Relaxed point defects in NaAlGeSe4 (I222)

Each is one defect in a periodic cell, named by the atoms that it adds and removes. Nearby atoms may have rearranged, and its site needn't be the most stable one. Unless it was free, the lattice is the bulk crystal's, which may come from another functional.

One Se vacancy (Al8Ge8Na8Se31, charge +2), relaxed in r2SCAN+rVV10:
55
Lattice="0 0 -12.2862 -7.9254 7.5729 -6.1431 7.9254 7.5729 -6.1431" pbc="T T T"
Se -1.215 9.954 -19.955
Se 1.286 12.632 -19.93
Al 3.975 7.578 -18.359
Ge 0.002 11.308 -18.439
Na -0.022 15.044 -18.412
Na 0.124 7.563 -18.029
Se -5.267 6.322 -16.972
Se -2.627 8.851 -16.948
Se 1.272 10.023 -16.889
Se -1.289 12.61 -16.933
Se 2.756 6.232 -16.767
Se 5.269 8.895 -16.815
Ge -3.953 7.57 -15.452
Na 3.643 11.236 -15.498
Al -0.029 11.329 -15.355
Ge 4.034 7.562 -15.282
Na -3.8 11.393 -15.161
Se -5.223 8.911 -13.975
Se -2.731 6.211 -13.942
Se -1.262 2.384 -13.774
Se 5.305 6.252 -13.781
Se 2.731 8.839 -13.777
Se -1.259 10.008 -13.768
Se 1.269 12.644 -13.827
Se 1.346 4.969 -13.738
Ge -0.329 4.038 -12.504
Al -3.986 7.568 -12.414
Na -0.055 14.941 -12.401
Na 0.178 7.7 -12.342
Ge 0.038 11.328 -12.283
Al 4.013 7.531 -12.215
Se -1.369 5.307 -10.897
Se -5.297 6.274 -10.857
Se -2.635 8.768 -10.811
Se 1.328 10.033 -10.774
Se -1.224 12.632 -10.761
Se 2.732 6.213 -10.66
Se 5.273 8.862 -10.658
Ge -4.002 7.522 -9.354
Na -3.659 11.32 -9.395
Na 3.86 11.339 -9.408
Ge 3.981 7.557 -9.15
Al 0.043 11.306 -9.2
Al -0.811 4.747 -8.657
Se -2.853 6.033 -7.827
Se -5.134 8.869 -7.782
Se -1.246 2.613 -7.738
Se 2.735 8.889 -7.652
Se 5.255 6.259 -7.623
Se 1.161 5.338 -7.537
Al -3.912 7.581 -6.188
Ge 0.043 3.77 -6.107
Se 1.368 2.41 -4.701
Se -1.24 4.989 -4.523
Al 0.107 3.634 -3.105

One Se vacancy (Al8Ge8Na8Se31, charge -2), relaxed in r2SCAN+rVV10:
55
Lattice="0 0 -12.2862 -7.9254 7.5729 -6.1431 7.9254 7.5729 -6.1431" pbc="T T T"
Se -1.227 9.993 -19.873
Se 1.278 12.642 -19.929
Ge 0.032 11.348 -18.408
Al -3.877 7.462 -18.2
Na 0.056 7.443 -18.081
Se 2.737 6.251 -17.002
Se 5.32 8.812 -16.975
Se 1.293 10.033 -16.886
Se -1.23 12.662 -16.899
Se -5.142 6.183 -16.653
Se -2.715 8.935 -16.725
Na 4.063 11.208 -15.698
Ge 4.019 7.537 -15.479
Al 0.001 11.321 -15.324
Al -0.017 3.662 -15.228
Na 3.572 3.655 -15.227
Ge -3.917 7.581 -15.186
Se 2.716 8.852 -13.987
Se 5.284 6.235 -13.939
Se -1.283 10.052 -13.752
Se 1.281 12.629 -13.78
Se 1.289 4.957 -13.708
Se -5.278 8.91 -13.734
Se -1.43 2.57 -13.649
Se -2.64 6.355 -13.64
Al 3.988 7.559 -12.426
Na 0.07 7.397 -12.349
Ge -0.022 11.377 -12.239
Al -3.988 7.638 -12.132
Ge 0.238 3.413 -11.976
Se -1.388 5.108 -10.922
Se 2.675 6.284 -10.899
Se 5.257 8.866 -10.872
Se 1.273 10.036 -10.779
Se -1.284 12.636 -10.722
Se -5.214 6.218 -10.622
Se -2.748 8.924 -10.54
Ge 3.917 7.604 -9.365
Al -0.008 11.308 -9.194
Ge -3.983 7.529 -9.073
Na 3.57 3.955 -8.813
Al -0.725 4.757 -8.73
Se 1.194 5.688 -7.896
Se 5.195 6.25 -7.854
Se -1.251 2.671 -7.799
Se 2.807 9.001 -7.81
Se -2.704 6.137 -7.59
Se -5.203 8.719 -7.417
Na -0.087 0.186 -6.388
Al 4.007 7.607 -6.26
Ge 0.487 3.674 -6.14
Se -1.113 4.97 -4.607
Se 1.179 1.969 -4.096
Na -3.613 3.81 -3.14
Na -0.086 0.1 -2.258

One Se vacancy (Al8Ge8Na8Se31, charge +1, atomic moments summing to 0.6 μB), relaxed in r2SCAN+rVV10:
55
Lattice="0 0 -12.2862 -7.9254 7.5729 -6.1431 7.9254 7.5729 -6.1431" pbc="T T T"
Se -1.23 9.962 -19.953
Se 1.268 12.635 -19.953
Ge 0.002 11.313 -18.452
Al 3.983 7.589 -18.405
Na -0.023 15.106 -18.38
Na 0.064 7.549 -17.948
Se -5.292 6.323 -16.937
Se -2.684 8.882 -16.938
Se 5.286 8.889 -16.861
Se 1.287 10.03 -16.914
Se -1.277 12.613 -16.935
Se 2.754 6.26 -16.817
Na 3.733 11.255 -15.575
Ge -3.982 7.585 -15.418
Al -0.013 11.321 -15.365
Ge 4.043 7.571 -15.327
Na -3.826 11.379 -15.154
Se -2.729 6.253 -13.923
Se -5.254 8.932 -13.944
Se 1.387 4.975 -13.751
Se 5.336 6.282 -13.823
Se 2.725 8.838 -13.825
Se -1.246 9.985 -13.797
Se 1.283 12.614 -13.825
Se -1.225 2.426 -13.723
Na -0.099 14.986 -12.574
Na 0.129 7.518 -12.388
Al -3.983 7.599 -12.392
Al 4.005 7.531 -12.265
Ge 0.029 11.303 -12.291
Ge 0.125 3.666 -12.185
Se -1.31 5.184 -10.955
Se -5.287 6.278 -10.848
Se -2.663 8.82 -10.789
Se 1.306 10.006 -10.779
Se -1.246 12.612 -10.788
Se 2.745 6.212 -10.695
Se 5.279 8.856 -10.723
Ge -3.996 7.535 -9.344
Na 3.94 11.338 -9.349
Ge 4.008 7.557 -9.202
Al 0.021 11.301 -9.221
Na -3.833 11.362 -9.242
Al -0.814 4.792 -8.709
Se -2.846 6.074 -7.808
Se -5.181 8.84 -7.77
Se -1.267 2.663 -7.729
Se 5.24 6.232 -7.661
Se 2.762 8.902 -7.71
Se 1.13 5.381 -7.512
Al -3.95 7.572 -6.169
Ge 0 3.815 -6.085
Se 1.304 2.461 -4.666
Se -1.281 5.029 -4.499
Al 0.061 3.699 -3.006

One Al vacancy (Al7Ge8Na8Se32, charge -3), relaxed in r2SCAN+rVV10:
55
Lattice="0 0 -12.2862 -7.9254 7.5729 -6.1431 7.9254 7.5729 -6.1431" pbc="T T T"
Se -1.294 10.137 -20.04
Se 1.37 12.626 -20.021
Ge 0.021 11.38 -18.499
Se 1.176 9.969 -16.964
Se -1.256 12.715 -16.99
Se 2.711 6.249 -16.861
Se 5.207 8.899 -16.868
Se -5.16 6.023 -16.683
Se -2.761 9.082 -16.718
Ge -3.959 7.563 -15.474
Ge 3.961 7.575 -15.362
Al -0.07 11.331 -15.438
Na 3.86 11.422 -15.435
Al 0.061 3.763 -15.281
Na -3.84 3.826 -15.248
Se -1.376 10.081 -13.88
Se 1.283 12.581 -13.903
Se -2.648 6.314 -13.823
Se 5.238 6.276 -13.845
Se -5.277 8.818 -13.845
Se 2.687 8.877 -13.849
Se -1.176 2.397 -13.746
Se 1.252 5.138 -13.728
Ge -0.031 11.333 -12.361
Na -7.699 7.573 -12.288
Al -3.965 7.574 -12.288
Na -0.232 7.573 -12.287
Al 3.959 7.573 -12.287
Ge -0.032 3.813 -12.214
Se -2.649 8.832 -10.751
Se 1.251 10.006 -10.846
Se -1.174 12.751 -10.829
Se 1.281 2.563 -10.674
Se -1.375 5.065 -10.693
Se -5.277 6.329 -10.73
Se 2.682 6.274 -10.726
Se 5.241 8.866 -10.728
Na -3.842 11.321 -9.33
Al 0.061 11.383 -9.293
Na 3.86 3.725 -9.152
Ge 3.961 7.57 -9.212
Al -0.069 3.813 -9.137
Ge -3.959 7.582 -9.1
Se -2.761 6.06 -7.859
Se -5.158 9.125 -7.892
Se 5.203 6.242 -7.706
Se 2.716 8.899 -7.712
Se -1.257 2.432 -7.584
Se 1.178 5.174 -7.611
Ge 0.023 3.765 -6.075
Na -6.926 7.573 -6.147
Na -0.93 7.573 -6.147
Al 3.96 7.572 -6.143
Se 1.371 2.518 -4.553
Se -1.292 5.01 -4.536

One Al vacancy (Al7Ge8Na8Se32, charge -2, atomic moments summing to 0.6 μB), relaxed in r2SCAN+rVV10:
55
Lattice="0 0 -12.2862 -7.9254 7.5729 -6.1431 7.9254 7.5729 -6.1431" pbc="T T T"
Se -1.307 10.127 -20.049
Se 1.36 12.618 -20.018
Ge 0.002 11.365 -18.511
Se 1.149 9.962 -16.979
Se -1.251 12.714 -17.008
Se 2.704 6.254 -16.858
Se 5.208 8.901 -16.868
Se -5.097 6.03 -16.755
Se -2.835 9.067 -16.806
Ge -3.956 7.564 -15.459
Ge 3.96 7.579 -15.362
Al -0.064 11.347 -15.44
Na 3.867 11.405 -15.45
Al 0.053 3.774 -15.277
Na -3.841 3.804 -15.224
Se 5.236 6.275 -13.85
Se -5.28 8.808 -13.853
Se -1.352 10.093 -13.863
Se 1.295 12.599 -13.912
Se -2.635 6.33 -13.833
Se 2.686 8.88 -13.849
Se -1.166 2.394 -13.736
Se 1.247 5.136 -13.714
Ge -0.007 11.356 -12.367
Na -7.742 7.573 -12.29
Al -3.962 7.573 -12.286
Na -0.181 7.573 -12.288
Al 3.959 7.573 -12.288
Ge -0.009 3.79 -12.208
Se 1.246 10.009 -10.86
Se -1.163 12.755 -10.841
Se 1.292 2.545 -10.664
Se -1.352 5.053 -10.712
Se -5.282 6.34 -10.72
Se 2.683 6.271 -10.726
Se -2.634 8.814 -10.74
Se 5.24 8.866 -10.725
Na -3.842 11.341 -9.355
Al 0.052 11.372 -9.298
Ge 3.96 7.567 -9.213
Na 3.865 3.744 -9.133
Al -0.064 3.798 -9.135
Ge -3.956 7.581 -9.112
Se -2.835 6.075 -7.768
Se -5.094 9.119 -7.818
Se 5.204 6.241 -7.706
Se 2.708 8.895 -7.716
Se -1.252 2.432 -7.567
Se 1.152 5.181 -7.598
Ge 0.004 3.78 -6.064
Na -7.013 7.573 -6.148
Na -0.844 7.573 -6.147
Al 3.957 7.573 -6.144
Se 1.362 2.527 -4.556
Se -1.305 5.021 -4.527

One Ge vacancy (Al8Ge7Na8Se32, charge -4), relaxed in r2SCAN+rVV10:
55
Lattice="0 0 -12.2862 -7.9254 7.5729 -6.1431 7.9254 7.5729 -6.1431" pbc="T T T"
Se -1.259 10.044 -19.933
Se 1.255 12.67 -19.934
Ge -0.004 11.358 -18.431
Al -3.999 7.618 -18.185
Se 2.711 6.318 -17.155
Se 5.22 8.957 -17.1
Se 1.252 10.041 -16.929
Se -1.256 12.675 -16.929
Se -5.194 6.214 -16.653
Se -2.664 8.857 -16.63
Ge 3.962 7.597 -15.606
Na 3.669 3.84 -15.394
Al -0.003 11.353 -15.35
Al -0.001 3.805 -15.12
Ge -3.963 7.544 -15.114
Se 5.259 6.285 -14.087
Se 2.736 8.931 -14.066
Se -1.518 2.493 -13.997
Se 1.517 5.152 -14.039
Se -1.27 10.049 -13.788
Se 1.271 12.656 -13.796
Se -2.708 6.185 -13.616
Se -5.214 8.823 -13.563
Al 3.929 7.528 -12.532
Na -0.004 0.831 -12.294
Na -0.01 6.75 -12.275
Ge -0.002 11.358 -12.288
Al -3.919 7.512 -12.039
Se 2.702 6.198 -10.962
Se 5.227 8.825 -10.999
Se 1.266 10.054 -10.78
Se -1.266 12.672 -10.789
Se -1.517 5.083 -10.571
Se 1.527 2.425 -10.534
Se -5.258 6.278 -10.482
Se -2.716 8.916 -10.517
Al 0.003 3.768 -9.454
Ge 3.963 7.545 -9.458
Na 3.676 3.73 -9.169
Na -3.671 3.845 -9.158
Al -0.004 11.362 -9.228
Ge -3.966 7.601 -8.974
Se 5.21 6.23 -7.914
Se 2.671 8.866 -7.949
Se -1.21 2.455 -7.664
Se 1.224 5.108 -7.693
Se -5.224 8.949 -7.468
Se -2.701 6.322 -7.433
Al 4.008 7.631 -6.391
Na 0.017 7.464 -6.155
Na 0.02 0.108 -6.132
Ge 0.013 3.787 -6.144
Se 1.221 2.464 -4.592
Se -1.213 5.118 -4.627
Na -3.672 3.726 -3.128

One Ge vacancy (Al8Ge7Na8Se32, charge -3, atomic moments summing to 0.6 μB), relaxed in r2SCAN+rVV10:
55
Lattice="0 0 -12.2862 -7.9254 7.5729 -6.1431 7.9254 7.5729 -6.1431" pbc="T T T"
Se -1.265 10.043 -19.936
Se 1.252 12.676 -19.936
Ge -0.008 11.358 -18.432
Al -3.998 7.609 -18.283
Se 2.708 6.277 -17.074
Se 5.206 8.911 -16.975
Se 1.25 10.039 -16.927
Se -1.262 12.674 -16.926
Se -5.234 6.268 -16.731
Se -2.666 8.865 -16.736
Ge 3.941 7.547 -15.502
Al -0.006 11.353 -15.349
Al 0.027 3.855 -15.15
Ge -3.985 7.596 -15.213
Se 1.567 5.076 -13.959
Se 5.26 6.276 -13.98
Se 2.691 8.876 -13.985
Se -1.493 2.692 -13.821
Se -1.278 10.05 -13.791
Se 1.269 12.658 -13.8
Se -2.719 6.232 -13.74
Se -5.218 8.868 -13.642
Al 3.93 7.536 -12.433
Na -0.005 0.757 -12.255
Na -0.004 6.817 -12.316
Ge -0.004 11.358 -12.288
Al -3.935 7.523 -12.137
Se 5.218 8.866 -10.906
Se 2.702 6.228 -10.844
Se 1.266 10.057 -10.776
Se -1.274 12.668 -10.784
Se -1.494 4.883 -10.75
Se 1.569 2.498 -10.615
Se -5.249 6.25 -10.582
Se -2.659 8.829 -10.59
Al 0.029 3.718 -9.424
Ge 3.959 7.588 -9.361
Na -3.733 3.811 -9.167
Na 3.764 3.756 -9.177
Al -0.006 11.363 -9.225
Ge -3.969 7.559 -9.068
Se 5.269 6.316 -7.84
Se 2.68 8.898 -7.847
Se -1.218 2.441 -7.667
Se 1.191 5.115 -7.706
Se -5.226 8.919 -7.584
Se -2.71 6.279 -7.524
Al 3.992 7.621 -6.293
Na 0.004 0.076 -6.144
Ge -0.007 3.786 -6.147
Na 0.002 7.495 -6.146
Se 1.187 2.459 -4.583
Se -1.216 5.129 -4.623
Na -3.732 3.763 -3.119
Na 3.763 3.814 -3.108

One interstitial Se atom (Al8Ge8Na8Se33, charge -2), relaxed in r2SCAN+rVV10:
57
Lattice="0 0 -12.2862 -7.9254 7.5729 -6.1431 7.9254 7.5729 -6.1431" pbc="T T T"
Al -0.029 11.41 -21.512
Na 3.845 11.319 -21.236
Se 1.255 12.71 -19.954
Se -1.294 10.116 -19.941
Ge 0.016 11.379 -18.426
Al -3.764 7.488 -18.314
Se 1.313 10.079 -16.95
Se 5.26 8.919 -16.943
Se -1.254 12.672 -16.91
Se -5.115 6.158 -16.836
Se 2.675 6.373 -16.834
Se -2.496 8.725 -16.723
Na -3.953 11.246 -15.676
Ge 3.99 7.684 -15.395
Al 0.05 11.362 -15.375
Ge -3.89 7.458 -15.263
Se 1.234 4.934 -13.881
Se 5.295 6.347 -13.929
Se -5.236 8.846 -13.885
Se 2.726 8.984 -13.87
Se -1.218 10.054 -13.798
Se 1.331 12.651 -13.804
Se -2.694 6.249 -13.6
Se -1.337 2.325 -13.504
Na 0.089 7.484 -12.597
Al 4.034 7.646 -12.373
Ge 0.04 11.366 -12.288
Ge 0.053 3.72 -12.218
Al -4.042 7.624 -12.192
Se 2.755 6.256 -10.929
Se -1.234 12.723 -10.828
Se 1.304 2.376 -10.722
Se -1.082 5.17 -10.746
Se 5.246 8.875 -10.746
Se -2.86 9.034 -10.658
Se 1.238 10.036 -10.737
Se -5.212 6.226 -10.628
Na -3.694 3.848 -9.27
Ge 3.989 7.488 -9.32
Al 0.169 3.809 -9.144
Ge -4.038 7.64 -9.123
Se 1.819 5.088 -8.07
Se -2.526 6.369 -7.759
Se 2.736 8.842 -7.785
Se -1.382 2.746 -7.691
Se 5.279 6.263 -7.736
Se -5.161 8.836 -7.416
Na 0.211 7.47 -7.339
Na -0.129 0.357 -6.39
Ge -0.557 4.676 -6.262
Na -7.768 7.555 -6.17
Al 3.993 7.552 -6.17
Se 1.615 3.523 -5.863
Se 1.048 1.831 -4.081
Se -1.741 4.705 -4.145
Na 3.457 3.705 -3.326
Al -0.173 3.474 -2.979

One interstitial Se atom (Al8Ge8Na8Se33, charge -1, atomic moments summing to 0.6 μB), loosely relaxed in r2SCAN+rVV10:
57
Lattice="0 0 -12.2862 -7.9254 7.5729 -6.1431 7.9254 7.5729 -6.1431" pbc="T T T"
Al -0.031 11.442 -21.498
Na 3.931 11.323 -21.385
Se -1.374 10.217 -19.928
Se 1.272 12.71 -19.933
Ge -0.003 11.419 -18.402
Al -3.776 7.454 -18.311
Se 5.265 8.913 -16.946
Se 1.263 10.067 -16.943
Se -1.25 12.718 -16.875
Se -5.114 6.132 -16.827
Se 2.686 6.363 -16.795
Se -2.539 8.76 -16.752
Na -3.964 11.305 -15.581
Ge 4.005 7.685 -15.376
Al 0.034 11.369 -15.353
Ge -3.884 7.46 -15.291
Se 1.288 4.943 -13.884
Se 5.299 6.363 -13.887
Se -5.214 8.818 -13.888
Se 2.736 8.995 -13.857
Se -1.245 10.06 -13.785
Se 1.315 12.653 -13.781
Se -2.661 6.226 -13.673
Se -1.33 2.345 -13.602
Na 0.093 7.514 -12.639
Ge 0.052 3.716 -12.276
Al 4.022 7.661 -12.337
Ge 0.019 11.363 -12.272
Al -3.989 7.582 -12.217
Se 2.724 6.284 -10.887
Se 1.329 2.413 -10.757
Se -1.167 5.13 -10.838
Se -1.253 12.732 -10.817
Se 5.236 8.901 -10.709
Se -2.807 8.977 -10.659
Se 1.219 10.043 -10.713
Se -5.161 6.197 -10.635
Na -3.784 3.799 -9.294
Al 0.078 3.798 -9.259
Ge 3.945 7.533 -9.283
Ge -3.976 7.589 -9.126
Se 1.46 5.27 -8.035
Se -1.338 2.616 -7.75
Se 5.174 6.221 -7.728
Se -2.535 6.272 -7.714
Se 2.721 8.894 -7.746
Se -5.135 8.792 -7.45
Na 0.053 7.695 -7.347
Na -0.087 0.178 -6.357
Ge -0.388 4.395 -6.361
Na -7.817 7.543 -6.147
Al 3.953 7.559 -6.149
Se 1.706 3.396 -5.731
Se -1.535 4.883 -4.283
Se 1.056 1.802 -4.066
Na 3.721 3.767 -3.122
Al -0.111 3.543 -3.006

One interstitial Al atom (Al9Ge8Na8Se32, charge +3), relaxed in r2SCAN+rVV10:
57
Lattice="0 0 -12.2862 -7.9254 7.5729 -6.1431 7.9254 7.5729 -6.1431" pbc="T T T"
Na -3.961 11.35 -21.322
Na 3.591 11.416 -21.33
Se -1.446 10.01 -19.885
Se 1.06 12.67 -19.917
Al 4.017 7.676 -18.41
Ge -0.184 11.339 -18.394
Na -0.023 7.678 -18.322
Na -7.842 7.494 -18.167
Na 0.013 15.024 -18.176
Na 3.938 11.339 -17.676
Se 5.498 8.953 -16.982
Se 1.172 10.077 -16.908
Se -1.435 12.638 -16.862
Se -2.676 8.651 -16.835
Se -5.336 6.135 -16.739
Se 2.715 6.617 -16.689
Ge -4 7.454 -15.276
Ge 4.207 7.877 -15.347
Na -3.842 11.306 -15.347
Al -0.079 11.374 -15.306
Se 1.225 5.181 -13.913
Se 5.268 6.44 -13.809
Se -5.206 8.847 -13.797
Se 3.177 9.513 -13.774
Se -1.334 9.984 -13.787
Se -1.198 2.441 -13.746
Se -2.777 6.108 -13.75
Se 1.097 12.705 -13.713
Ge 0.089 3.84 -12.321
Al 4.005 7.721 -12.28
Ge -0.157 11.344 -12.255
Al -4.033 7.488 -12.217
Na -0.193 7.623 -12.17
Se 1.446 2.616 -10.799
Se -1.226 5.119 -10.791
Se -5.451 6.145 -10.771
Se 2.61 6.52 -10.796
Se 5.267 9.125 -10.755
Se -1.506 12.586 -10.761
Se 1.124 10.044 -10.73
Se -2.735 8.571 -10.518
Al 0.165 3.936 -9.287
Ge -4.144 7.235 -9.168
Ge 3.809 7.766 -9.193
Al -0.195 11.323 -9.189
Se 5.182 6.441 -7.817
Se -0.916 2.386 -7.657
Se 1.434 5.193 -7.67
Se -2.873 5.796 -7.558
Se -5.243 8.625 -7.625
Se 2.628 9.033 -7.598
Al -2.886 3.375 -6.593
Ge 0.391 3.772 -6.147
Al -4.022 7.354 -6.023
Se -1.312 4.871 -4.842
Se 1.486 2.5 -4.535
Al -0.004 3.706 -3.068

One interstitial Al atom (Al9Ge8Na8Se32, charge +2, atomic moments summing to 0.5 μB), loosely relaxed in r2SCAN+rVV10:
57
Lattice="0 0 -12.2862 -7.9254 7.5729 -6.1431 7.9254 7.5729 -6.1431" pbc="T T T"
Na -0.001 15.101 -24.53
Na -3.951 11.343 -21.383
Se -1.369 9.972 -19.895
Se 1.156 12.628 -19.905
Al 4.008 7.58 -18.408
Ge -0.124 11.312 -18.397
Al -4.045 7.463 -18.339
Na 0.026 7.633 -18.249
Na 0.007 15.06 -18.192
Na 3.936 11.329 -17.864
Se 5.416 8.876 -16.93
Se 1.232 10.058 -16.901
Se -1.383 12.602 -16.867
Se -5.389 6.255 -16.779
Se 2.696 6.436 -16.755
Se -2.711 8.743 -16.827
Ge 4.121 7.699 -15.357
Na -3.896 11.315 -15.39
Al 0.071 3.85 -15.284
Ge -4.045 7.524 -15.289
Al -0.038 11.335 -15.309
Se -2.809 6.159 -13.778
Se 5.253 6.322 -13.81
Se -5.24 8.914 -13.788
Se 2.983 9.226 -13.824
Se -1.286 9.949 -13.783
Se -1.17 2.509 -13.739
Se 1.331 5.197 -13.747
Se 1.178 12.658 -13.729
Ge -0.107 11.321 -12.257
Ge 0.105 3.835 -12.246
Al -4.029 7.556 -12.236
Al 4.022 7.62 -12.237
Na -0.141 7.58 -12.087
Se -1.273 5.097 -10.764
Se 1.361 2.561 -10.688
Se -5.376 6.221 -10.73
Se 2.667 6.4 -10.712
Se 5.335 8.905 -10.687
Se 1.194 10.028 -10.743
Se -1.414 12.576 -10.738
Se -2.721 8.729 -10.607
Na 3.761 11.371 -9.384
Al 0.064 3.903 -9.206
Ge -4.078 7.416 -9.179
Ge 3.98 7.635 -9.172
Al -0.11 11.298 -9.178
Se 5.212 6.253 -7.701
Se -5.255 8.77 -7.651
Se -1.167 2.517 -7.557
Se 1.335 5.186 -7.637
Se -2.825 6.021 -7.616
Se 2.755 8.98 -7.649
Al -3.358 3.514 -6.856
Ge 0.192 3.893 -6.04
Se -1.189 5.142 -4.593
Se 1.4 2.553 -4.543

One interstitial Ge atom (Al8Ge9Na8Se32, charge +2), loosely relaxed in r2SCAN+rVV10:
57
Lattice="0 0 -12.2862 -7.9254 7.5729 -6.1431 7.9254 7.5729 -6.1431" pbc="T T T"
Se 1.283 12.672 -19.98
Se -1.217 10.005 -19.905
Na 0.036 15.107 -18.491
Al 3.887 7.522 -18.381
Ge 0.031 11.379 -18.437
Na 0.002 7.635 -17.609
Se -5.177 6.27 -16.967
Se -1.26 12.717 -16.959
Se -2.653 8.894 -16.893
Se 5.155 8.876 -16.864
Se 1.335 10.149 -16.88
Se 2.655 6.206 -16.804
Ge -3.946 7.553 -15.414
Na -3.841 11.3 -15.38
Al 0 11.445 -15.364
Ge 3.917 7.569 -15.319
Na 3.882 11.37 -15.243
Se 1.379 5.036 -13.865
Se -2.679 6.193 -13.928
Se -5.184 8.857 -13.872
Se 2.598 8.906 -13.852
Se -1.338 10.138 -13.847
Se 1.265 12.691 -13.758
Se -1.246 2.495 -13.738
Se 5.151 6.302 -13.742
Na -0.075 7.579 -13.182
Ge 0.146 3.765 -12.319
Al -3.9 7.52 -12.337
Al 3.848 7.656 -12.256
Ge -0.039 11.357 -12.283
Na 0.023 15.11 -12.284
Se 1.35 2.389 -10.816
Se -5.147 6.213 -10.76
Se -2.561 8.798 -10.805
Se 1.217 9.998 -10.786
Se -1.286 12.663 -10.754
Se -1.127 5.103 -10.739
Se 5.138 8.899 -10.669
Se 2.61 6.234 -10.641
Ge 0.314 6.96 -9.266
Ge -3.873 7.543 -9.292
Al 0.027 3.549 -9.241
Na -3.827 11.308 -9.222
Al -0.011 11.344 -9.21
Na 3.794 11.36 -9.23
Ge 3.964 7.559 -9.139
Se -2.548 6.266 -7.764
Se -5.14 8.857 -7.799
Se -1.337 2.424 -7.666
Se 1.306 4.981 -7.722
Se 2.523 8.752 -7.687
Se 5.212 6.253 -7.648
Al -3.868 7.589 -6.21
Ge -0.116 3.762 -6.144
Se 1.243 2.476 -4.708
Se -1.338 5.052 -4.613
Al 0.005 3.743 -3.084

One interstitial Ge atom (Al8Ge9Na8Se32, charge +1, atomic moments summing to 0.6 μB), loosely relaxed in r2SCAN+rVV10:
57
Lattice="0 0 -12.2862 -7.9254 7.5729 -6.1431 7.9254 7.5729 -6.1431" pbc="T T T"
Na 0.004 15.136 -24.563
Se 1.289 12.66 -19.964
Se -1.222 10.003 -19.93
Ge 0.014 11.362 -18.447
Na -0.084 7.531 -17.653
Se 5.125 8.867 -16.964
Se -1.272 12.703 -16.97
Se 2.627 6.195 -16.858
Se -5.21 6.269 -16.882
Se 1.298 10.107 -16.898
Se -2.671 8.884 -16.833
Ge 3.914 7.569 -15.402
Al -0.005 11.432 -15.377
Ge -3.962 7.555 -15.34
Na -3.919 11.307 -15.338
Se 1.347 5.014 -13.863
Se 5.183 6.3 -13.856
Se 2.62 8.915 -13.917
Se -2.706 6.23 -13.822
Se -5.22 8.871 -13.825
Se -1.328 10.134 -13.836
Se 1.263 12.697 -13.786
Se -1.285 2.481 -13.677
Na -0.062 7.567 -13.158
Na -7.918 7.577 -12.355
Al 3.933 7.683 -12.355
Ge 0.114 3.774 -12.282
Al -3.944 7.565 -12.256
Ge -0.024 11.377 -12.294
Se 1.327 2.403 -10.785
Se 2.712 6.233 -10.798
Se 5.216 8.911 -10.754
Se 1.262 10.048 -10.807
Se -1.277 12.67 -10.761
Se -1.092 5.167 -10.743
Se -5.162 6.22 -10.69
Se -2.633 8.858 -10.729
Ge 0.603 7.021 -9.313
Na 3.883 11.382 -9.287
Al 0.032 3.628 -9.206
Ge 4.047 7.536 -9.244
Ge -3.897 7.556 -9.207
Na -3.934 11.274 -9.24
Al 0.001 11.349 -9.216
Na -3.952 3.807 -9.07
Se 1.368 5.099 -7.824
Se 2.545 8.719 -7.802
Se -1.343 2.413 -7.714
Se 5.243 6.235 -7.693
Se -2.591 6.263 -7.687
Se -5.172 8.852 -7.695
Al 3.866 7.479 -6.171
Ge -0.081 3.737 -6.087
Al -3.897 7.562 -6.138
Se 1.198 2.337 -4.56
Se -1.423 4.992 -4.508
Al -0.04 3.691 -3.051

Se in place of one Na atom (Al8Ge8Na7Se33, charge +1), relaxed in r2SCAN+rVV10:
56
Lattice="0 0 -12.2862 -7.9254 7.5729 -6.1431 7.9254 7.5729 -6.1431" pbc="T T T"
Al -0.065 11.335 -21.424
Se -1.316 9.993 -19.87
Se 1.228 12.613 -19.863
Na 0.017 7.582 -18.385
Ge -0.061 11.32 -18.367
Al 4.109 7.803 -18.334
Se 2.749 6.414 -16.919
Se -2.73 8.72 -16.913
Se -1.354 12.654 -16.887
Se 1.188 10.026 -16.811
Se -5.337 6.176 -16.703
Se 5.321 8.999 -16.697
Na -3.99 11.27 -15.982
Na 3.92 11.349 -15.526
Al 0.151 3.811 -15.33
Ge -3.962 7.49 -15.292
Ge 3.962 7.655 -15.299
Al -0.137 11.331 -15.315
Se -1.129 2.421 -13.769
Se -2.668 6.208 -13.766
Se 5.181 6.28 -13.804
Se -5.184 8.867 -13.809
Se 2.649 8.918 -13.778
Se 1.147 12.708 -13.754
Se 1.423 5.015 -13.709
Se -1.407 10.109 -13.705
Na -0.026 7.55 -12.463
Ge 0.162 3.722 -12.178
Al -3.974 7.526 -12.241
Al 3.963 7.617 -12.244
Ge -0.154 11.405 -12.175
Se -1.175 5.077 -10.783
Se 5.33 8.933 -10.758
Se 1.176 10.056 -10.758
Se -5.309 6.198 -10.735
Se 1.315 2.405 -10.628
Se 2.743 6.362 -10.589
Se -2.744 8.796 -10.605
Se -1.327 12.72 -10.641
Na 3.959 11.358 -9.523
Ge -4.062 7.447 -9.187
Ge 4.084 7.701 -9.185
Al 0.062 3.819 -9.142
Se -2.827 6.133 -7.661
Se 2.857 9.032 -7.671
Se -1.227 2.547 -7.563
Se 1.316 5.171 -7.606
Se 5.471 6.48 -7.611
Se -5.447 8.68 -7.621
Na 0.004 0.007 -6.33
Ge 0.076 3.845 -6.087
Al -4.101 7.357 -6.05
Se 1.378 2.507 -4.612
Se -1.177 5.128 -4.527
Na 4.005 3.881 -3.515
Se 0.003 0.01 -1.502
